Relaxed structures: P63mc AlN(11-20) on P4/mmm Ca3BN3(110)

3 cells of AlN(11-20) on 2 of Ca3BN3(110), with [0001] along [1-10]; the film is strained by +0.8% and +0.5% in the plane and −0.2% along its normal. The learned potential PET-MAD placed the film on the substrate, for up to three pairs of terminations. DFT then relaxed up to 6 Å on each side of the interface, with the rest of the substrate held and the rest of the film rigid, and the same atoms of each slab alone.

The interface (72 Al, 18 B, 54 Ca and 126 N atoms), relaxed in r2SCAN+rVV10:
270
Lattice="5.0128 0 0 0 16.1975 0 0 0 53.76" pbc="T T F"
Ca 2.508 2.194 7.36
N 5.007 2.688 7.415
B 0 4.04 7.367
N 0.003 5.391 7.423
Ca 2.509 5.897 7.36
Ca 2.508 10.293 7.36
N 5.007 10.787 7.415
B 0 12.139 7.367
N 0.003 13.49 7.423
Ca 2.509 13.996 7.36
Ca 0.003 8.097 7.497
N 2.503 8.093 7.47
Ca 0.003 16.195 7.497
N 2.503 16.192 7.47
Ca 0 2.271 9.871
N 2.504 2.705 9.882
B 2.507 4.05 9.875
N 2.509 5.395 9.886
Ca 0.002 5.825 9.873
N 0 8.097 9.883
Ca 2.507 8.096 9.917
Ca 0 10.369 9.871
N 2.504 10.804 9.882
B 2.507 12.149 9.875
N 2.509 13.494 9.886
Ca 0.002 13.924 9.873
N 0 16.196 9.883
Ca 2.507 16.195 9.917
Ca 0 0 12.382
N 2.506 0 12.382
Ca 2.506 2.25 12.382
N 0 2.703 12.382
B 0 4.049 12.382
N 0 5.396 12.382
Ca 2.506 5.848 12.382
Ca 0 8.099 12.382
N 2.506 8.099 12.382
Ca 2.506 10.349 12.382
N 0 10.802 12.382
B 0 12.148 12.382
N 0 13.494 12.382
Ca 2.506 13.947 12.382
N 0 0 14.888
Ca 2.506 0 14.888
Ca 0 2.25 14.888
N 2.506 2.703 14.888
B 2.506 4.049 14.888
N 2.506 5.396 14.888
Ca 0 5.848 14.888
N 0 8.099 14.888
Ca 2.506 8.099 14.888
Ca 0 10.349 14.888
N 2.506 10.802 14.888
B 2.506 12.148 14.888
N 2.506 13.494 14.888
Ca 0 13.947 14.888
Ca 0 0 17.395
N 2.506 0 17.395
Ca 2.506 2.25 17.395
N 0 2.703 17.395
B 0 4.049 17.395
N 0 5.396 17.395
Ca 2.506 5.848 17.395
Ca 0 8.099 17.395
N 2.506 8.099 17.395
Ca 2.506 10.349 17.395
N 0 10.802 17.395
B 0 12.148 17.395
N 0 13.494 17.395
Ca 2.506 13.947 17.395
N 0 0 19.901
Ca 2.506 0 19.901
Ca 0 2.25 19.901
N 2.506 2.703 19.901
B 2.506 4.049 19.901
N 2.506 5.396 19.901
Ca 0 5.848 19.901
N 0 8.099 19.901
Ca 2.506 8.099 19.901
Ca 0 10.349 19.901
N 2.506 10.802 19.901
B 2.506 12.148 19.901
N 2.506 13.494 19.901
Ca 0 13.947 19.901
Ca 0 0 22.408
N 2.506 0 22.408
Ca 2.506 2.25 22.408
N 0 2.703 22.408
B 0 4.049 22.408
N 0 5.396 22.408
Ca 2.506 5.848 22.408
Ca 0 8.099 22.408
N 2.506 8.099 22.408
Ca 2.506 10.349 22.408
N 0 10.802 22.408
B 0 12.148 22.408
N 0 13.494 22.408
Ca 2.506 13.947 22.408
N 2.238 10.832 24.839
Ca 0.262 2.27 24.905
N 2.808 2.749 24.888
B 2.505 4.06 24.902
N 2.214 5.379 24.873
Ca 4.737 5.818 24.876
Ca 2.202 8.088 24.888
N 4.7 8.094 24.914
Ca 4.735 10.355 24.914
B 2.518 12.15 24.873
N 2.801 13.465 24.887
Ca 2.81 0.021 24.956
Ca 0.276 13.935 24.951
N 0.331 16.187 24.953
N 0.668 2.956 27.303
Ca 1.914 10.444 27.308
Ca 0.574 0.15 27.429
B 4.963 4.094 27.386
Ca 1.874 5.829 27.392
Ca 4.333 7.963 27.378
Ca 3.011 13.848 27.405
N 3.23 0.068 27.507
Ca 3.05 2.341 27.527
N 4.275 5.251 27.47
N 1.778 8.094 27.545
N 0.738 13.18 27.519
N 4.263 10.953 27.592
B 4.975 12.087 27.624
Al 1.284 8.564 29.409
Al 3.193 15.75 29.425
N 1.708 4.883 29.488
N 4.412 8.584 29.55
N 1.862 10.339 29.535
Al 0.682 13.947 29.549
N 3.87 13.993 29.504
N 1.345 15.643 29.507
N 4.046 3.103 29.561
Al 0.845 3.245 29.597
Al 3.541 4.832 29.594
Al 3.715 10.281 29.552
Al 0.839 0.388 30.989
N 3.953 0.431 30.965
N 1.517 2.189 30.963
Al 3.42 2.204 31.038
N 4.214 5.835 30.987
Al 1.106 5.856 30.98
N 1.77 7.607 30.977
Al 3.669 7.656 30.97
Al 1.084 11.209 30.986
N 4.193 11.286 31.018
N 1.514 13.023 30.979
Al 3.411 13.039 30.992
N 1.625 4.914 32.542
Al 1.082 8.531 32.519
Al 3.564 10.329 32.543
Al 0.931 13.918 32.547
N 1.511 15.722 32.548
Al 3.416 15.712 32.534
Al 0.971 3.126 32.556
N 4.079 3.124 32.562
Al 3.533 4.93 32.555
N 4.186 8.533 32.56
N 1.658 10.325 32.56
N 4.04 13.931 32.552
Al 0.961 0.419 34.096
N 4.067 0.428 34.079
N 1.579 2.216 34.085
Al 3.485 2.219 34.105
Al 1.02 5.833 34.088
N 4.126 5.83 34.091
N 1.63 7.619 34.086
Al 3.536 7.631 34.084
Al 1.008 11.222 34.09
N 4.116 11.233 34.099
N 1.582 13.021 34.087
Al 3.488 13.021 34.095
Al 0.997 3.125 35.638
N 4.103 3.13 35.637
N 1.596 4.92 35.638
Al 3.503 4.924 35.637
Al 0.997 8.524 35.638
N 4.103 8.529 35.637
N 1.596 10.319 35.638
Al 3.503 10.323 35.637
Al 0.997 13.923 35.638
N 4.103 13.928 35.637
N 1.596 15.718 35.638
Al 3.503 15.722 35.637
Al 0.997 0.426 37.185
N 4.103 0.43 37.184
N 1.596 2.22 37.185
Al 3.503 2.224 37.184
Al 0.997 5.825 37.185
N 4.103 5.829 37.184
N 1.596 7.619 37.185
Al 3.503 7.623 37.184
Al 0.997 11.224 37.185
N 4.103 11.228 37.184
N 1.596 13.018 37.185
Al 3.503 13.023 37.184
Al 0.997 3.125 38.732
N 4.103 3.13 38.731
N 1.596 4.92 38.732
Al 3.503 4.924 38.731
Al 0.997 8.524 38.732
N 4.103 8.529 38.731
N 1.596 10.319 38.732
Al 3.503 10.323 38.731
Al 0.997 13.923 38.732
N 4.103 13.928 38.731
N 1.596 15.718 38.732
Al 3.503 15.722 38.731
Al 0.997 0.426 40.279
N 4.103 0.43 40.278
N 1.596 2.22 40.279
Al 3.503 2.224 40.278
Al 0.997 5.825 40.279
N 4.103 5.829 40.278
N 1.596 7.619 40.279
Al 3.503 7.623 40.278
Al 0.997 11.224 40.279
N 4.103 11.228 40.278
N 1.596 13.018 40.279
Al 3.503 13.023 40.278
Al 0.997 3.128 41.819
N 4.105 3.129 41.822
N 1.599 4.92 41.822
Al 3.503 4.921 41.82
Al 0.997 8.528 41.819
N 4.105 8.528 41.822
N 1.599 10.319 41.822
Al 3.503 10.32 41.82
Al 0.997 13.927 41.819
N 4.105 13.927 41.822
N 1.599 15.718 41.822
Al 3.503 15.72 41.82
Al 0.997 0.43 43.349
Al 3.502 2.219 43.349
Al 0.997 5.829 43.349
Al 3.502 7.618 43.349
Al 0.997 11.228 43.349
Al 3.502 13.017 43.349
N 4.101 0.42 43.368
N 1.593 2.23 43.368
N 4.101 5.819 43.368
N 1.593 7.629 43.368
N 4.101 11.218 43.368
N 1.593 13.028 43.368
N 4.114 3.129 44.922
N 1.607 4.919 44.922
N 4.114 8.528 44.922
N 1.607 10.319 44.922
N 4.114 13.927 44.922
N 1.607 15.718 44.922
Al 1.006 3.139 44.957
Al 3.512 4.91 44.959
Al 1.006 8.539 44.957
Al 3.512 10.31 44.959
Al 1.006 13.938 44.957
Al 3.512 15.709 44.959
Al 0.902 0.593 46.258
Al 3.407 2.056 46.257
Al 0.902 5.992 46.258
Al 3.407 7.455 46.257
Al 0.902 11.392 46.258
Al 3.407 12.854 46.257
N 4.151 0.435 46.425
N 1.643 2.215 46.425
N 4.151 5.835 46.425
N 1.643 7.614 46.425
N 4.151 11.234 46.425
N 1.643 13.013 46.425

The strained slab of P63mc AlN(11-20) alone (72 Al and 72 N atoms), relaxed in r2SCAN+rVV10:
144
Lattice="5.0128 0 0 0 16.1975 0 0 0 30.24" pbc="T T F"
N 4.139 3.133 6.637
N 1.632 4.914 6.637
N 4.139 8.532 6.637
N 1.633 10.313 6.637
N 4.139 13.931 6.637
N 1.632 15.713 6.637
Al 0.894 3.288 6.805
Al 3.401 4.758 6.805
Al 0.894 8.688 6.806
Al 3.401 10.158 6.806
Al 0.894 14.087 6.805
Al 3.401 15.557 6.805
Al 0.999 0.438 8.111
Al 3.506 2.21 8.111
Al 0.999 5.837 8.111
Al 3.506 7.609 8.111
Al 0.999 11.236 8.111
Al 3.506 13.008 8.111
N 4.107 0.427 8.151
N 1.601 2.22 8.151
N 4.107 5.827 8.151
N 1.601 7.619 8.151
N 4.107 11.226 8.151
N 1.6 13.019 8.151
Al 0.989 3.129 9.719
N 4.092 3.118 9.704
N 1.586 4.928 9.704
Al 3.495 4.918 9.719
Al 0.989 8.528 9.719
N 4.092 8.517 9.704
N 1.586 10.327 9.704
Al 3.496 10.317 9.719
Al 0.989 13.927 9.719
N 4.092 13.917 9.704
N 1.586 15.727 9.704
Al 3.495 15.716 9.719
Al 0.989 0.425 11.251
N 4.096 0.428 11.255
N 1.59 2.219 11.255
Al 3.496 2.222 11.25
Al 0.989 5.824 11.251
N 4.096 5.827 11.255
N 1.59 7.618 11.255
Al 3.496 7.621 11.25
Al 0.989 11.224 11.251
N 4.096 11.226 11.255
N 1.59 13.018 11.255
Al 3.496 13.021 11.25
Al 0.989 3.124 12.8
N 4.095 3.128 12.799
N 1.588 4.918 12.8
Al 3.495 4.923 12.8
Al 0.989 8.523 12.8
N 4.095 8.527 12.799
N 1.588 10.318 12.8
Al 3.495 10.322 12.8
Al 0.989 13.922 12.8
N 4.095 13.927 12.799
N 1.588 15.717 12.8
Al 3.495 15.721 12.8
Al 0.989 0.424 14.347
N 4.095 0.429 14.346
N 1.588 2.219 14.347
Al 3.495 2.223 14.347
Al 0.989 5.824 14.347
N 4.095 5.828 14.346
N 1.588 7.618 14.347
Al 3.495 7.622 14.347
Al 0.989 11.223 14.347
N 4.095 11.227 14.346
N 1.588 13.017 14.347
Al 3.495 13.022 14.347
Al 0.989 3.124 15.894
N 4.095 3.128 15.893
N 1.588 4.918 15.894
Al 3.495 4.923 15.894
Al 0.989 8.523 15.894
N 4.095 8.527 15.893
N 1.588 10.318 15.894
Al 3.495 10.322 15.894
Al 0.989 13.922 15.894
N 4.095 13.927 15.893
N 1.588 15.717 15.894
Al 3.495 15.721 15.894
Al 0.989 0.424 17.441
N 4.095 0.429 17.44
N 1.588 2.219 17.441
Al 3.495 2.223 17.441
Al 0.989 5.824 17.441
N 4.095 5.828 17.44
N 1.588 7.618 17.441
Al 3.495 7.622 17.441
Al 0.989 11.223 17.441
N 4.095 11.227 17.44
N 1.588 13.017 17.441
Al 3.495 13.022 17.441
Al 0.988 3.127 18.982
N 4.097 3.128 18.984
N 1.591 4.918 18.984
Al 3.494 4.92 18.982
Al 0.988 8.527 18.982
N 4.097 8.527 18.984
N 1.591 10.318 18.984
Al 3.494 10.319 18.982
Al 0.988 13.926 18.982
N 4.097 13.926 18.984
N 1.591 15.717 18.984
Al 3.494 15.718 18.982
Al 0.989 0.429 20.512
N 4.093 0.419 20.53
N 1.585 2.228 20.53
Al 3.494 2.218 20.511
Al 0.989 5.828 20.512
N 4.093 5.818 20.53
N 1.585 7.628 20.53
Al 3.494 7.617 20.511
Al 0.989 11.227 20.512
N 4.093 11.217 20.53
N 1.585 13.027 20.53
Al 3.494 13.016 20.511
Al 0.998 3.138 22.119
N 4.105 3.128 22.084
N 1.599 4.918 22.084
Al 3.504 4.909 22.121
Al 0.998 8.537 22.119
N 4.105 8.527 22.084
N 1.599 10.318 22.084
Al 3.504 10.309 22.121
Al 0.998 13.937 22.119
N 4.105 13.926 22.084
N 1.599 15.717 22.084
Al 3.504 15.708 22.121
Al 0.894 0.592 23.42
Al 3.399 2.055 23.42
Al 0.894 5.991 23.42
Al 3.399 7.454 23.42
Al 0.894 11.391 23.42
Al 3.399 12.853 23.42
N 4.142 0.434 23.587
N 1.635 2.213 23.587
N 4.142 5.833 23.587
N 1.635 7.613 23.587
N 4.142 11.232 23.587
N 1.635 13.012 23.587
